Relaxed crystal structures

Ga(NH3)F3 (Aem2), relaxed in r2SCAN+rVV10:
{"group": "Aem2", "cell": {"a": 5.416, "b": 5.428, "c": 9.566}, "sites": [["Ga", "4c", 0.2514, 0.25, 0], ["N", "4c", 0.2023, 0.25, 0.2037], ["H", "4c", 0.0199, 0.25, 0.2319], ["H", "8d", 0.2814, 0.0981, 0.2481], ["F", "4a", 0, 0, 0.4765], ["F", "4b", 0.5, 0, 0.0175], ["F", "4c", 0.2951, 0.25, 0.8087]]}

LiGaSi2N4 (I-4), relaxed in r2SCAN+rVV10:
{"group": "I-4", "cell": {"a": 4.359, "c": 8.231}, "sites": [["Li", "2a", 0, 0, 0], ["Si", "2b", 0, 0, 0.5], ["Ga", "2c", 0, 0.5, 0.25], ["Si", "2d", 0, 0.5, 0.75], ["N", "8g", 0.296, 0.2557, 0.1271]]}

NaGaSi2N4 (I-4), relaxed in r2SCAN+rVV10:
{"group": "I-4", "cell": {"a": 4.557, "c": 8.109}, "sites": [["Na", "2a", 0, 0, 0], ["Si", "2b", 0, 0, 0.5], ["Ga", "2c", 0, 0.5, 0.25], ["Si", "2d", 0, 0.5, 0.75], ["N", "8g", 0.3141, 0.2696, 0.1348]]}

NaGaSi2N4 (Pc), relaxed in r2SCAN+rVV10:
{"group": "Pn", "cell": {"a": 6.423, "b": 5.271, "c": 5.023, "beta": 89.73}, "sites": [["Na", "2a", 0.623, 0.832, 0.975], ["Ga", "2a", 0.8764, 0.3377, 0.9878], ["Si", "2a", 0.1247, 0.8122, -0.0118], ["Si", "2a", 0.3742, 0.3297, -0.0109], ["N", "2a", 0.1057, 0.7627, 0.3305], ["N", "2a", 0.4178, 0.3315, 0.3297], ["N", "2a", 0.6464, 0.86, 0.4307], ["N", "2a", 0.8318, 0.365, 0.3701]]}

GaNHF (P3m1), relaxed in r2SCAN+rVV10:
{"group": "P3m1", "cell": {"a": 3.237, "c": 4.45}, "sites": [["Ga", "1b", "1/3", "2/3", 0], ["F", "1b", "1/3", "2/3", 0.4099], ["N", "1c", "2/3", "1/3", 0.8985], ["H", "1c", "2/3", "1/3", 0.6683]]}

LiGaSi2N4 (Pc), relaxed in r2SCAN+rVV10:
{"group": "Pn", "cell": {"a": 6.174, "b": 5.191, "c": 4.923, "beta": 89.8}, "sites": [["Li", "2a", 0.623, 0.8355, 0.985], ["Ga", "2a", 0.875, 0.3345, 0.9934], ["Si", "2a", 0.1237, 0.8236, 0.9941], ["Si", "2a", 0.373, 0.3267, 0.9955], ["N", "2a", 0.1059, 0.7966, 0.346], ["N", "2a", 0.4002, 0.3203, 0.3472], ["N", "2a", 0.6428, 0.8531, 0.4046], ["N", "2a", 0.8466, 0.3545, 0.3871]]}

LiGaSi2N4 (Pmn21), relaxed in r2SCAN+rVV10:
{"group": "Pmn2_1", "cell": {"a": 5.919, "b": 5.388, "c": 4.928}, "sites": [["Ga", "2a", 0, 0.8339, 0], ["Li", "2a", 0.5, 0.8293, 0.9926], ["Si", "4b", 0.2499, 0.3429, 0.0026], ["N", "4b", 0.2589, 0.3653, 0.3543], ["N", "2a", 0, 0.8029, 0.3938], ["N", "2a", 0.5, 0.8194, 0.4122]]}

Mg3Ga2Si3N8 (P-4), relaxed in r2SCAN+rVV10:
{"group": "P-4", "cell": {"a": 4.54, "c": 8.296}, "sites": [["Ga", "1a", 0, 0, 0], ["Ga", "1c", 0.5, 0.5, 0], ["Mg", "2g", 0, 0.5, 0.2566], ["Si", "2g", 0, 0.5, 0.7441], ["Si", "1b", 0, 0, 0.5], ["Mg", "1d", 0.5, 0.5, 0.5], ["N", "4h", 0.283, 0.2258, 0.1322], ["N", "4h", 0.2541, 0.8073, 0.3792]]}

Zn3Ga2Si3N8 (P-4), relaxed in r2SCAN+rVV10:
{"group": "P-4", "cell": {"a": 4.441, "c": 8.465}, "sites": [["Ga", "1a", 0, 0, 0], ["Ga", "1c", 0.5, 0.5, 0], ["Zn", "2g", 0, 0.5, 0.2569], ["Si", "2g", 0, 0.5, 0.7441], ["Si", "1b", 0, 0, 0.5], ["Zn", "1d", 0.5, 0.5, 0.5], ["N", "4h", 0.28, 0.227, 0.1327], ["N", "4h", 0.253, 0.8027, 0.3788]]}
